Relaxed point defects in Ga2Si2O7 (C2/c)

Each is one defect in a periodic cell, named by the atoms that it adds and removes. Nearby atoms may have rearranged, and its site needn't be the most stable one. Unless it was free, the lattice is the bulk crystal's, which may come from another functional.

One interstitial Ga atom (Ga17O56Si16, charge +1), loosely relaxed in r2SCAN:
89
Lattice="3.3735 0 -8.9344 6.9455 -7.9181 -0.2286 -6.9455 -7.9181 0.2286" pbc="T T T"
Ga 8.905 -7.371 -8.976
Ga 5.444 -11.322 -8.805
Ga 5.528 -3.406 -8.814
Ga 1.97 -7.412 -8.737
O 7.646 -8.488 -8.295
O 4.375 -12.582 -8.058
O 0.855 -8.611 -7.96
O 3.754 -7.25 -7.974
O 4.576 -4.741 -7.976
O 0.325 -11.179 -7.86
O 0.318 -3.163 -7.883
O 4.839 -9.767 -7.781
O 1.407 -13.717 -7.661
O -3.235 -7.242 -7.738
O 1.201 -5.913 -7.706
O -2.084 -9.76 -7.524
Si 7.842 -9.731 -7.328
Si 0.987 -9.912 -7.051
Si 4.609 -6.132 -7.148
Si -2.55 -5.978 -6.931
Ga 2.649 -4.199 -6.902
O 6.089 -6.598 -6.801
O 2.507 -10.302 -6.678
O 2.494 -1.856 -6.662
O -1.064 -6.489 -6.531
Si 7.565 -6.001 -6.461
Si 4.036 -9.903 -6.345
Si 0.446 -6.065 -6.236
Si -2.845 -9.713 -6.062
O 7.066 -9.732 -5.879
O 3.584 -13.698 -5.742
O 3.766 -5.861 -5.73
O 0.146 -9.77 -5.635
O 8.274 -7.232 -5.637
O 4.719 -11.167 -5.546
O 4.16 -8.579 -5.462
O 4.642 -3.174 -5.524
O 0.59 -12.583 -5.372
O 1.253 -7.243 -5.431
O 0.589 -4.68 -5.423
O -2.605 -8.469 -5.109
Ga 3.022 -7.412 -4.673
Ga -0.463 -11.325 -4.61
Ga -0.459 -3.409 -4.607
Ga 7.27 -8.469 -4.461
Ga 3.773 -12.424 -4.355
Ga -3.871 -7.361 -4.411
Ga 3.797 -4.521 -4.269
Ga 0.3 -8.496 -4.214
O 6.135 -7.255 -3.73
O 2.618 -11.241 -3.614
O 2.599 -3.319 -3.618
O 2.084 -8.659 -3.507
O -1.39 -12.579 -3.396
O -0.732 -7.224 -3.449
O -1.398 -4.66 -3.399
O -4.844 -8.648 -3.27
O 3.14 -6.086 -3.315
O -0.314 -10.058 -3.198
O -0.282 -2.133 -3.202
O -3.744 -6.077 -3.038
Si 2.76 -9.933 -2.713
Si 2.749 -2.013 -2.698
Si -0.696 -13.858 -2.606
Si -0.678 -5.895 -2.58
O 4.298 -9.565 -2.366
O 0.826 -13.454 -2.258
O 0.826 -5.413 -2.224
O -2.659 -9.587 -2.109
Si 5.836 -9.922 -2.009
Si 2.34 -13.855 -1.87
Si 2.33 -5.9 -1.882
Si -1.118 -9.935 -1.763
O 5.421 -6.08 -1.418
O 1.94 -10.054 -1.288
O 1.932 -2.136 -1.268
O 6.496 -8.651 -1.193
O -1.5 -6.073 -1.156
O 3.014 -12.573 -1.075
O 3.076 -4.656 -1.098
O -0.453 -8.651 -0.976
O 2.382 -7.222 -1.002
O -0.955 -11.239 -0.858
O -0.983 -3.321 -0.873
O -4.505 -7.249 -0.737
Ga 1.327 -8.498 -0.27
Ga -2.183 -4.515 -0.179
Ga -2.099 -12.434 -0.116
Ga -5.622 -8.476 -0.003

One interstitial Ga atom (Ga17O56Si16, charge +2, atomic moments summing to 0.7 μB), relaxed in r2SCAN:
89
Lattice="3.3735 0 -8.9344 6.9455 -7.9181 -0.2286 -6.9455 -7.9181 0.2286" pbc="T T T"
Ga 8.919 -7.367 -8.918
Ga 5.494 -3.347 -8.885
Ga 5.472 -11.325 -8.765
O 7.804 -8.584 -8.178
O 4.322 -4.498 -8.165
O 4.219 -12.424 -8.048
O 0.337 -11.044 -8.01
O 3.906 -7.093 -7.982
O 1.309 -8.514 -7.755
O -3.153 -7.132 -7.818
O 0.283 -3.272 -7.807
O 1.461 -13.683 -7.665
O 4.831 -9.725 -7.743
O -2.06 -9.714 -7.559
O 1.403 -5.78 -7.518
Si 4.575 -5.77 -7.252
Si 4.366 -13.76 -7.192
Si 1.061 -9.978 -7.027
Si 0.982 -1.983 -7.045
O 6.074 -6.119 -6.818
O 2.521 -10.574 -6.706
Ga 2.521 -7.324 -6.704
O 2.521 -2.362 -6.704
O -1.037 -6.124 -6.593
Si 3.981 -9.978 -6.383
Si 4.059 -1.982 -6.365
Si 0.671 -13.759 -6.22
Si 0.462 -5.773 -6.16
O 7.1 -9.717 -5.852
O 3.633 -5.777 -5.894
O 3.576 -13.682 -5.748
O 0.211 -9.724 -5.667
O 3.733 -8.514 -5.656
O 8.189 -7.133 -5.597
O 4.758 -3.271 -5.603
O 0.821 -12.424 -5.362
O 4.704 -11.045 -5.401
O 1.134 -7.095 -5.43
O -2.764 -8.581 -5.234
O 0.715 -4.502 -5.247
Ga -0.432 -11.325 -4.643
Ga 7.295 -8.452 -4.476
Ga -3.886 -7.367 -4.499
Ga -0.452 -3.35 -4.523
Ga 3.793 -4.594 -4.435
Ga 3.79 -12.446 -4.321
Ga 0.386 -8.421 -4.256
Ga 3.882 -7.803 -3.874
O 5.891 -7.359 -3.757
O 2.881 -3.291 -3.553
O -1.316 -12.682 -3.502
O 2.116 -8.712 -3.497
O 2.653 -11.352 -3.436
O -0.78 -7.286 -3.425
O -1.377 -4.687 -3.419
O -0.301 -10.049 -3.266
O -4.82 -8.629 -3.293
O 3.218 -6.107 -3.297
O -0.276 -2.083 -3.151
O -3.708 -6.132 -3.05
Si 6.204 -6.001 -2.834
Si 2.699 -9.983 -2.651
Si -0.684 -5.926 -2.589
Si -4.132 -9.881 -2.483
O 4.276 -9.377 -2.516
O 0.835 -13.834 -2.239
O 0.832 -5.483 -2.237
Si 5.799 -9.884 -1.992
O -2.609 -9.371 -1.959
Si 2.349 -5.925 -1.886
Si -1.031 -9.981 -1.825
Si -4.534 -6.001 -1.644
O 5.375 -6.129 -1.428
O 1.944 -2.079 -1.324
O 1.967 -10.05 -1.21
O 6.485 -8.631 -1.183
O -1.554 -6.109 -1.178
O 2.446 -7.285 -1.05
O 3.042 -4.685 -1.056
O 2.983 -12.683 -0.974
O -0.986 -11.348 -1.038
O -0.449 -8.709 -0.981
O -1.213 -3.292 -0.92
O -4.219 -7.359 -0.718
Ga -2.212 -7.805 -0.603
Ga -2.124 -12.445 -0.156
Ga 1.282 -8.421 -0.218
Ga -5.63 -8.449 0
Ga -2.128 -4.595 -0.039

One interstitial Si atom (Ga16O56Si17, charge +4), loosely relaxed in r2SCAN:
89
Lattice="3.3735 0 -8.9344 6.9455 -7.9181 -0.2286 -6.9455 -7.9181 0.2286" pbc="T T T"
Ga 8.924 -7.37 -8.912
Ga 5.507 -3.332 -8.882
Ga 5.489 -11.324 -8.76
O 7.826 -8.614 -8.19
O 4.355 -4.533 -8.185
O 0.372 -10.907 -8.093
O 4.273 -12.399 -7.971
O 3.757 -7.102 -7.905
O -3.134 -7.115 -7.841
O 0.295 -3.323 -7.791
O 1.425 -13.688 -7.673
O 4.828 -9.677 -7.72
O 1.497 -8.402 -7.671
O -2.069 -9.73 -7.55
O 1.492 -5.837 -7.488
Si 4.566 -5.784 -7.252
Si 4.406 -13.775 -7.181
Si 0.994 -2.008 -7.05
Si 1.092 -9.931 -7.025
O 6.03 -6.206 -6.788
O 2.519 -10.587 -6.71
Si 2.519 -7.217 -6.704
O 2.52 -2.417 -6.699
O -0.988 -6.213 -6.629
Si 3.945 -9.933 -6.387
Si 4.047 -2.007 -6.357
Si 0.635 -13.773 -6.229
Si 0.473 -5.786 -6.158
O 7.104 -9.729 -5.861
O 3.551 -5.84 -5.92
O 3.619 -13.69 -5.735
O 0.215 -9.678 -5.688
O 3.54 -8.405 -5.74
O 8.173 -7.115 -5.57
O 4.748 -3.322 -5.618
O 1.283 -7.103 -5.502
O 0.77 -12.399 -5.436
O 4.661 -10.909 -5.317
O -2.781 -8.612 -5.219
O 0.674 -4.535 -5.223
Ga -0.445 -11.324 -4.648
Ga 7.296 -8.464 -4.487
Ga -3.886 -7.371 -4.501
Ga -0.477 -3.331 -4.529
Ga 3.802 -4.61 -4.416
Ga 3.774 -12.438 -4.312
Ga 0.415 -8.429 -4.267
Ga 3.854 -7.812 -3.866
O 5.817 -7.39 -3.789
O -1.303 -12.718 -3.516
O 2.132 -8.709 -3.488
O -0.705 -7.232 -3.499
O 2.931 -3.286 -3.53
O 2.62 -11.368 -3.413
O -1.397 -4.66 -3.415
O -0.317 -10.034 -3.283
O -4.827 -8.628 -3.286
O 3.219 -6.138 -3.279
O -0.265 -2.071 -3.155
O -3.697 -6.147 -3.045
Si 6.191 -6.043 -2.834
Si 2.701 -9.995 -2.641
O 4.275 -9.343 -2.563
Si -0.669 -5.898 -2.615
Si -4.136 -9.872 -2.471
O 0.834 -13.962 -2.238
O 0.834 -5.43 -2.238
Si 5.803 -9.87 -2.004
O -2.609 -9.343 -1.914
Si 2.336 -5.9 -1.86
Si -1.035 -9.994 -1.833
Si -4.523 -6.042 -1.64
O 5.363 -6.144 -1.431
O 1.929 -2.071 -1.321
O 1.984 -10.035 -1.19
O 6.494 -8.625 -1.192
O -1.55 -6.137 -1.196
O -0.956 -11.367 -1.061
O 3.06 -4.663 -1.054
O 2.973 -12.718 -0.959
O -0.465 -8.708 -0.986
O 2.373 -7.234 -0.977
O -1.263 -3.281 -0.941
O -4.151 -7.39 -0.687
Ga -2.189 -7.811 -0.611
Ga -2.11 -12.436 -0.16
Ga 1.253 -8.428 -0.207
Ga -2.131 -4.609 -0.058
Ga -5.63 -8.463 0.012

One interstitial Si atom (Ga16O56Si17, charge +3, atomic moments summing to 0.8 μB), loosely relaxed in r2SCAN:
89
Lattice="3.3735 0 -8.9344 6.9455 -7.9181 -0.2286 -6.9455 -7.9181 0.2286" pbc="T T T"
Ga 8.909 -7.368 -8.918
Ga 5.51 -3.323 -8.882
Ga 5.501 -11.325 -8.762
O 7.806 -8.607 -8.188
O 4.376 -4.536 -8.174
O 0.372 -10.914 -8.081
O 4.289 -12.419 -7.99
O 3.757 -7.103 -7.917
O -3.161 -7.126 -7.817
O 0.306 -3.317 -7.787
O 1.412 -13.684 -7.675
O 4.821 -9.694 -7.731
O -2.071 -9.722 -7.557
O 1.531 -8.434 -7.633
O 1.488 -5.853 -7.486
Si 4.568 -5.798 -7.253
Si 4.405 -13.785 -7.183
Si 1.107 -9.949 -7.01
Si 0.99 -1.998 -7.047
O 6.029 -6.228 -6.779
O 2.518 -10.655 -6.711
Si 2.516 -7.248 -6.706
O 2.52 -2.392 -6.703
O -0.99 -6.231 -6.633
Si 3.929 -9.95 -6.403
Si 4.051 -1.999 -6.361
Si 0.635 -13.787 -6.228
Si 0.47 -5.8 -6.157
O 7.109 -9.723 -5.852
O 3.547 -5.853 -5.928
O 3.496 -8.437 -5.789
O 3.627 -13.683 -5.735
O 0.219 -9.696 -5.679
O 8.202 -7.128 -5.597
O 4.737 -3.318 -5.623
O 1.277 -7.106 -5.494
O 0.753 -12.421 -5.42
O 4.662 -10.915 -5.331
O -2.764 -8.606 -5.222
O 0.658 -4.537 -5.236
Ga -0.459 -11.328 -4.645
Ga 7.313 -8.454 -4.473
Ga -3.871 -7.368 -4.496
Ga -0.476 -3.322 -4.528
Ga 3.772 -4.616 -4.422
Ga 3.772 -12.428 -4.317
Ga 0.424 -8.435 -4.254
Ga 3.875 -7.8 -3.875
O 5.912 -7.361 -3.762
O 2.857 -3.292 -3.577
O -1.336 -12.696 -3.506
O 2.128 -8.713 -3.469
O -0.698 -7.216 -3.507
O 2.605 -11.365 -3.427
O -1.4 -4.648 -3.415
O -0.313 -10.043 -3.284
O -4.812 -8.623 -3.29
O 3.191 -6.107 -3.278
O -0.26 -2.079 -3.143
O -3.7 -6.133 -3.047
Si 6.206 -6.005 -2.83
Si 2.706 -9.999 -2.636
Si -0.668 -5.886 -2.614
Si -4.144 -9.89 -2.489
O 4.28 -9.409 -2.498
O 0.838 -13.832 -2.233
O 0.83 -5.408 -2.235
Si 5.813 -9.893 -1.984
O -2.614 -9.396 -1.967
Si 2.331 -5.884 -1.861
Si -1.041 -9.998 -1.838
Si -4.53 -6.005 -1.643
O 5.371 -6.13 -1.428
O 1.93 -2.073 -1.33
O 1.974 -10.043 -1.191
O 6.483 -8.626 -1.183
O -1.531 -6.112 -1.197
O 3.062 -4.648 -1.057
O 3.007 -12.694 -0.967
O -0.943 -11.362 -1.045
O -0.463 -8.71 -1.005
O 2.364 -7.215 -0.968
O -1.179 -3.295 -0.893
O -4.227 -7.362 -0.709
Ga -2.203 -7.803 -0.602
Ga -2.11 -12.428 -0.157
Ga 1.243 -8.432 -0.219
Ga -2.103 -4.612 -0.052
Ga -5.642 -8.451 -0.001

O in place of one Ga atom (Ga15O57Si16, charge +1, atomic moments summing to 1.7 μB), loosely relaxed in r2SCAN:
88
Lattice="3.3735 0 -8.9344 6.9455 -7.9181 -0.2286 -6.9455 -7.9181 0.2286" pbc="T T T"
Ga 8.988 -7.345 -8.932
Ga 5.491 -3.455 -8.881
Ga 5.509 -11.28 -8.829
Ga 1.96 -7.372 -8.713
O 4.4 -12.549 -8.105
O 7.862 -8.444 -7.971
O 3.741 -7.147 -7.994
O 4.248 -4.479 -8.005
O 0.29 -11.186 -7.858
O 0.852 -8.591 -7.948
O 0.353 -3.151 -7.889
O 4.862 -9.757 -7.754
O 1.421 -13.687 -7.695
O -3.13 -7.239 -7.726
O 1.378 -5.787 -7.651
O -2.041 -9.746 -7.561
Si 4.388 -5.868 -7.197
Si 0.984 -9.913 -7.063
O 5.951 -6.187 -6.961
Si -2.429 -5.954 -6.998
Si 0.967 -1.948 -6.979
O 2.513 -10.306 -6.712
O -0.947 -6.398 -6.555
Si 7.477 -5.9 -6.558
O 2.521 -2.283 -6.597
Si 4.084 -2.201 -6.476
Si 4.037 -9.914 -6.326
Si 0.584 -5.942 -6.217
O 3.604 -13.544 -5.892
O 7.092 -9.774 -5.809
O 8.051 -7.258 -5.813
O 3.647 -5.769 -5.731
O 0.178 -9.777 -5.621
O 4.704 -11.18 -5.517
O 4.165 -8.574 -5.465
O 4.781 -3.237 -5.48
O 1.283 -7.203 -5.424
O 0.656 -4.6 -5.364
O 0.714 -12.588 -5.331
O -2.555 -8.566 -5.246
O -3.415 -7.774 -4.79
Ga 3.052 -7.375 -4.703
Ga -0.348 -11.348 -4.522
Ga -0.474 -3.426 -4.548
Ga 7.35 -8.495 -4.414
Ga 3.752 -12.493 -4.283
Ga 3.821 -4.558 -4.281
Ga 0.37 -8.478 -4.225
O 6.234 -7.251 -3.702
O 2.661 -11.177 -3.607
O 2.696 -3.343 -3.575
O 2.116 -8.611 -3.491
O -0.784 -7.293 -3.491
O -1.34 -12.602 -3.389
O -1.372 -4.703 -3.393
O -4.859 -8.687 -3.255
O 3.213 -6.123 -3.283
O -0.257 -10.04 -3.17
O -0.306 -2.135 -3.162
O -3.753 -6.022 -3.051
Si 2.782 -9.882 -2.687
Si -0.639 -13.855 -2.575
Si -0.701 -5.974 -2.594
Si -4.155 -9.912 -2.489
O 4.303 -9.484 -2.293
O 0.853 -13.396 -2.176
O 0.839 -5.585 -2.229
O -2.62 -9.524 -2.144
Si 5.83 -9.912 -1.977
Si 2.399 -13.834 -1.899
Si 2.363 -5.992 -1.876
Si -1.1 -9.897 -1.758
O 5.451 -6.091 -1.404
O 1.945 -10.014 -1.273
O 1.98 -2.136 -1.275
O -1.514 -6.086 -1.163
O 6.509 -8.657 -1.137
O 3.045 -4.719 -1.071
O 3.054 -12.577 -1.013
O 2.485 -7.288 -0.953
O -0.986 -11.216 -0.863
O -0.442 -8.632 -0.94
O -0.985 -3.305 -0.852
O -4.464 -7.228 -0.745
Ga -2.116 -12.426 -0.152
Ga 1.316 -8.458 -0.206
Ga -5.568 -8.471 -0.064
Ga -2.111 -4.516 -0.124

O in place of one Ga atom (Ga15O57Si16, charge -1, atomic moments summing to 1.8 μB), loosely relaxed in r2SCAN:
88
Lattice="3.3735 0 -8.9344 6.9455 -7.9181 -0.2286 -6.9455 -7.9181 0.2286" pbc="T T T"
Ga 8.971 -7.363 -8.905
Ga 5.507 -11.31 -8.832
Ga 5.49 -3.438 -8.827
Ga 1.976 -7.356 -8.703
O 4.368 -12.545 -8.176
O 7.814 -8.603 -8.248
O 3.76 -7.16 -7.99
O 4.278 -4.54 -8.034
O 0.302 -11.169 -7.85
O 0.884 -8.584 -7.931
O 4.865 -9.747 -7.774
O 0.326 -3.236 -7.832
O 1.386 -13.718 -7.677
O -3.147 -7.216 -7.72
O 1.365 -5.793 -7.649
O -2.053 -9.742 -7.537
Si 7.899 -9.857 -7.268
Si 4.437 -13.798 -7.185
Si 4.431 -5.894 -7.181
Si 1 -9.91 -7.051
O 5.97 -6.214 -6.887
O 2.526 -10.308 -6.713
O 2.511 -2.273 -6.632
O -0.985 -6.301 -6.541
Si 7.53 -5.956 -6.461
Si 4.066 -2.102 -6.42
Si 4.055 -9.908 -6.338
Si 0.553 -5.914 -6.215
O 3.556 -13.523 -5.88
O 7.1 -9.754 -5.852
O 8.092 -7.272 -5.762
O 3.639 -5.769 -5.736
O 0.184 -9.761 -5.619
O 4.738 -11.143 -5.533
O 4.131 -8.553 -5.496
O 4.754 -3.238 -5.51
O 1.254 -7.187 -5.425
O 0.704 -12.544 -5.341
O 0.699 -4.599 -5.324
O -2.552 -8.587 -5.248
O -3.492 -7.791 -4.792
Ga 3.035 -7.357 -4.708
Ga -0.463 -3.394 -4.573
Ga -0.378 -11.348 -4.549
Ga 7.365 -8.409 -4.483
Ga 3.726 -12.553 -4.335
Ga 3.813 -4.533 -4.299
Ga 0.357 -8.472 -4.223
O 6.14 -7.271 -3.705
O 2.688 -11.195 -3.627
O 2.708 -3.303 -3.576
O 2.116 -8.627 -3.512
O -1.352 -12.603 -3.385
O -0.748 -7.282 -3.441
O -1.375 -4.69 -3.418
O 3.18 -6.09 -3.291
O -0.284 -10.041 -3.177
O -0.305 -2.128 -3.186
O -4.938 -8.663 -3.139
O -3.688 -6.038 -3.001
Si 2.8 -9.903 -2.711
Si -0.662 -13.882 -2.58
Si -0.702 -5.931 -2.597
Si -4.184 -9.887 -2.458
O 4.312 -9.475 -2.333
O 0.854 -13.477 -2.21
O 0.831 -5.509 -2.234
O -2.639 -9.499 -2.125
Si 5.845 -9.886 -2
Si 2.413 -13.851 -1.892
Si 2.343 -5.944 -1.877
Si -1.122 -9.896 -1.758
O 5.443 -6.09 -1.392
O 1.964 -10.025 -1.289
O 6.543 -8.632 -1.181
O 1.997 -2.144 -1.226
O 3.064 -12.558 -1.052
O -1.479 -6.064 -1.146
O 3.046 -4.702 -1.054
O 2.436 -7.263 -0.993
O -1.023 -11.217 -0.873
O -0.44 -8.644 -0.935
O -1.004 -3.274 -0.85
O -4.427 -7.208 -0.679
Ga 1.332 -8.472 -0.223
Ga -2.111 -12.446 -0.114
Ga -2.124 -4.501 -0.121
Ga -5.576 -8.443 -0.037

O in place of one Ga atom (Ga15O57Si16, charge -3), loosely relaxed in r2SCAN:
88
Lattice="3.3735 0 -8.9344 6.9455 -7.9181 -0.2286 -6.9455 -7.9181 0.2286" pbc="T T T"
Ga 8.978 -7.37 -8.883
Ga 5.536 -11.291 -8.799
Ga 5.428 -3.401 -8.792
Ga 1.946 -7.373 -8.675
O 7.858 -8.66 -8.268
O 4.331 -12.492 -8.191
O 4.238 -4.602 -8.1
O 3.732 -7.191 -7.974
O 0.286 -11.193 -7.863
O 0.878 -8.607 -7.87
O 4.958 -9.696 -7.754
O 0.366 -3.25 -7.787
O 1.328 -13.737 -7.697
O -3.15 -7.166 -7.733
O -2.148 -9.766 -7.576
O 1.349 -5.8 -7.622
Si 4.365 -13.733 -7.163
Si 4.394 -5.907 -7.185
Si 1.069 -9.984 -7.075
Si 1.068 -1.957 -7
O 2.623 -10.387 -6.922
O 5.931 -6.223 -6.887
O 2.601 -2.295 -6.616
O -1.028 -6.125 -6.538
Si 7.505 -6.009 -6.461
Si 4.072 -9.911 -6.368
Si 0.517 -5.873 -6.198
Si -2.775 -9.787 -6.027
O 3.461 -13.471 -5.892
O 7.154 -9.778 -5.837
O 8.081 -7.332 -5.836
O 3.591 -5.787 -5.744
O 0.473 -9.938 -5.565
O 4.757 -11.122 -5.542
O 3.994 -8.57 -5.506
O 4.784 -3.251 -5.537
O -1.537 -8.646 -5.438
O 1.139 -7.186 -5.422
O 0.679 -12.637 -5.293
O 0.731 -4.588 -5.273
O -2.99 -8.527 -4.961
Ga 2.905 -7.364 -4.693
Ga -0.389 -11.379 -4.566
Ga -0.465 -3.382 -4.568
Ga 7.427 -8.401 -4.494
Ga 3.803 -4.49 -4.357
Ga 3.684 -12.596 -4.332
Ga 0.12 -8.495 -4.324
O 6.165 -7.278 -3.722
O 2.703 -11.182 -3.625
O 2.737 -3.267 -3.561
O 2.006 -8.622 -3.516
O -1.375 -12.634 -3.385
O -1.4 -4.693 -3.427
O -0.691 -7.279 -3.26
O 3.114 -6.058 -3.315
O -0.332 -10.07 -3.173
O -0.335 -2.111 -3.19
O -4.941 -8.604 -3.09
O -3.7 -6.036 -2.955
Si 2.756 -9.864 -2.74
Si -0.674 -13.9 -2.58
Si -4.182 -9.834 -2.461
Si -0.711 -5.883 -2.548
O 4.275 -9.404 -2.367
O 0.835 -13.491 -2.168
O 0.806 -5.383 -2.209
Si 5.805 -9.84 -2.018
O -2.653 -9.461 -2.049
Si 2.405 -13.852 -1.856
Si 2.301 -5.895 -1.89
Si -1.145 -9.912 -1.753
O 5.41 -6.12 -1.403
O 1.967 -10.02 -1.285
O 6.535 -8.606 -1.2
O 1.988 -2.141 -1.234
O -1.469 -6.033 -1.087
O 3.017 -4.683 -1.053
O 3.056 -12.557 -1.009
O 2.368 -7.225 -1.015
O -1.059 -11.259 -0.905
O -0.465 -8.693 -0.877
O -1.072 -3.241 -0.887
O -4.421 -7.199 -0.628
Ga 1.316 -8.47 -0.233
Ga -2.155 -12.471 -0.137
Ga -2.122 -4.484 -0.085
Ga -5.58 -8.453 -0.013

O in place of one Ga atom (Ga15O57Si16, charge -5), loosely relaxed in r2SCAN:
88
Lattice="3.3735 0 -8.9344 6.9455 -7.9181 -0.2286 -6.9455 -7.9181 0.2286" pbc="T T T"
Ga 8.999 -7.374 -8.896
Ga 5.532 -11.298 -8.819
Ga 5.427 -3.348 -8.778
Ga 1.98 -7.368 -8.699
O 7.713 -8.538 -8.298
O 4.298 -12.47 -8.196
O 4.229 -4.598 -8.108
O 3.763 -7.179 -7.991
O 0.341 -11.185 -7.875
O 4.946 -9.7 -7.776
O 0.938 -8.573 -7.838
O -3.146 -7.153 -7.754
O 0.38 -3.188 -7.828
O 1.372 -13.711 -7.691
O 1.391 -5.772 -7.633
O -2.035 -9.756 -7.494
Si 4.374 -13.741 -7.189
Si 4.396 -5.884 -7.18
Si 1.066 -9.97 -7.071
Si 1.067 -1.854 -7.067
O 2.619 -10.393 -6.887
O 5.943 -6.188 -6.872
O 2.649 -2.043 -6.923
O -0.995 -6.008 -6.581
Si 7.524 -5.973 -6.474
Si 4.073 -9.897 -6.379
Si 0.55 -5.829 -6.219
O 3.51 -13.496 -5.879
O 7.214 -9.739 -5.856
Si -2.841 -9.668 -5.806
O 8.113 -7.285 -5.826
O 3.578 -5.793 -5.744
O 4.784 -11.103 -5.565
O 0.435 -9.913 -5.581
O 4.792 -3.286 -5.58
O 3.997 -8.543 -5.545
O -1.803 -8.431 -5.465
O 1.085 -7.157 -5.42
O 0.713 -12.601 -5.303
O 0.792 -4.533 -5.31
Ga 2.855 -7.398 -4.674
Ga -0.413 -11.368 -4.592
Ga -0.238 -8.432 -4.555
Ga -0.436 -3.355 -4.607
Ga 7.481 -8.363 -4.481
O -3.738 -9.469 -4.408
Ga 3.798 -4.459 -4.354
Ga 3.715 -12.634 -4.313
O 6.149 -7.284 -3.739
O 2.763 -11.219 -3.604
O 2.046 -8.669 -3.553
O -1.359 -4.726 -3.487
O -1.344 -12.651 -3.411
O 3.127 -6.089 -3.315
O -0.413 -10.018 -3.239
O -0.589 -7.282 -3.205
O 2.775 -3.484 -3.238
O -0.357 -2.115 -3.228
O -3.66 -6.073 -2.922
Si 2.776 -9.867 -2.761
Si -4.093 -9.743 -2.782
O -5.163 -8.483 -2.733
Si -0.661 -13.91 -2.596
Si -0.665 -5.868 -2.546
O 4.29 -9.415 -2.349
O 0.861 -13.523 -2.182
O 0.825 -5.328 -2.199
Si 5.827 -9.847 -2.034
O -2.665 -9.323 -2.023
Si 2.317 -5.871 -1.899
Si -1.187 -9.864 -1.799
Si -4.524 -5.984 -1.6
O 5.438 -6.112 -1.411
O 1.967 -10.041 -1.309
O 2.054 -2.167 -1.261
O 6.528 -8.643 -1.164
O 2.328 -7.254 -1.099
O -1.451 -6.02 -1.1
O 3.063 -12.566 -1.007
O -1.085 -11.24 -0.986
O -1.069 -3.287 -0.964
O -0.456 -8.705 -0.869
O 3.023 -4.782 -0.922
O -4.395 -7.153 -0.504
Ga 1.326 -8.477 -0.267
Ga -2.145 -12.447 -0.151
Ga -2.113 -4.468 -0.092
Ga -5.496 -8.566 -0.045

O in place of one Ga atom (Ga15O57Si16, charge -2, atomic moments summing to 0.9 μB), loosely relaxed in r2SCAN:
88
Lattice="3.3735 0 -8.9344 6.9455 -7.9181 -0.2286 -6.9455 -7.9181 0.2286" pbc="T T T"
Ga 8.966 -7.365 -8.89
Ga 5.509 -11.31 -8.818
Ga 5.454 -3.413 -8.81
Ga 1.965 -7.359 -8.681
O 7.814 -8.627 -8.267
O 4.343 -12.528 -8.176
O 4.262 -4.572 -8.067
O 3.747 -7.178 -7.975
O 0.289 -11.171 -7.857
O 0.878 -8.585 -7.893
O 4.902 -9.73 -7.767
O 0.332 -3.244 -7.814
O 1.355 -13.722 -7.686
O -3.159 -7.203 -7.714
O -2.119 -9.754 -7.561
O 1.357 -5.795 -7.628
Si 4.39 -13.771 -7.161
Si 4.417 -5.9 -7.183
Si 1.029 -9.94 -7.059
Si 0.995 -1.946 -7.03
O 5.951 -6.22 -6.885
O 2.566 -10.35 -6.805
O 2.545 -2.297 -6.67
O -1.008 -6.239 -6.546
Si 7.519 -5.985 -6.456
Si 4.063 -9.916 -6.349
Si 0.53 -5.899 -6.204
Si -2.859 -9.865 -6.102
O 3.511 -13.526 -5.872
O 7.129 -9.765 -5.846
O 8.096 -7.298 -5.805
O 3.62 -5.772 -5.738
O 0.305 -9.833 -5.589
O 4.747 -11.138 -5.537
O 4.069 -8.563 -5.502
O 4.727 -3.205 -5.491
O -1.803 -8.607 -5.358
O 1.207 -7.188 -5.416
O 0.677 -12.577 -5.326
O 0.701 -4.598 -5.298
O -3.139 -8.435 -5.013
Ga 2.993 -7.353 -4.701
Ga -0.403 -11.362 -4.557
Ga -0.468 -3.383 -4.568
Ga 7.413 -8.394 -4.495
Ga 3.696 -12.6 -4.333
Ga 3.798 -4.509 -4.322
Ga 0.307 -8.479 -4.23
O 6.165 -7.272 -3.707
O 2.695 -11.194 -3.63
O 2.7 -3.302 -3.556
O 2.087 -8.626 -3.511
O -1.369 -12.616 -3.386
O -1.389 -4.693 -3.42
O -0.691 -7.28 -3.329
O 3.145 -6.072 -3.299
O -0.307 -10.047 -3.174
O -0.309 -2.116 -3.185
O -4.913 -8.642 -3.144
O -3.692 -6.05 -2.968
Si 2.789 -9.897 -2.722
Si -0.666 -13.887 -2.577
Si -0.701 -5.896 -2.562
Si -4.191 -9.869 -2.46
O 4.299 -9.445 -2.35
O 0.844 -13.47 -2.185
O 0.821 -5.422 -2.212
O -2.646 -9.499 -2.1
Si 5.83 -9.866 -2.008
Si 2.408 -13.851 -1.874
Si 2.321 -5.909 -1.879
Si -1.133 -9.905 -1.75
O 5.426 -6.102 -1.396
O 1.963 -10.024 -1.289
O 6.533 -8.617 -1.188
O 1.986 -2.136 -1.232
O -1.468 -6.044 -1.108
O 3.057 -12.56 -1.025
O 2.389 -7.239 -1.007
O 3.036 -4.686 -1.049
O -1.034 -11.238 -0.885
O -0.458 -8.67 -0.898
O -1.036 -3.259 -0.867
O -4.437 -7.203 -0.653
Ga 1.324 -8.472 -0.224
Ga -2.132 -12.454 -0.12
Ga -2.126 -4.488 -0.097
Ga -5.588 -8.447 -0.027
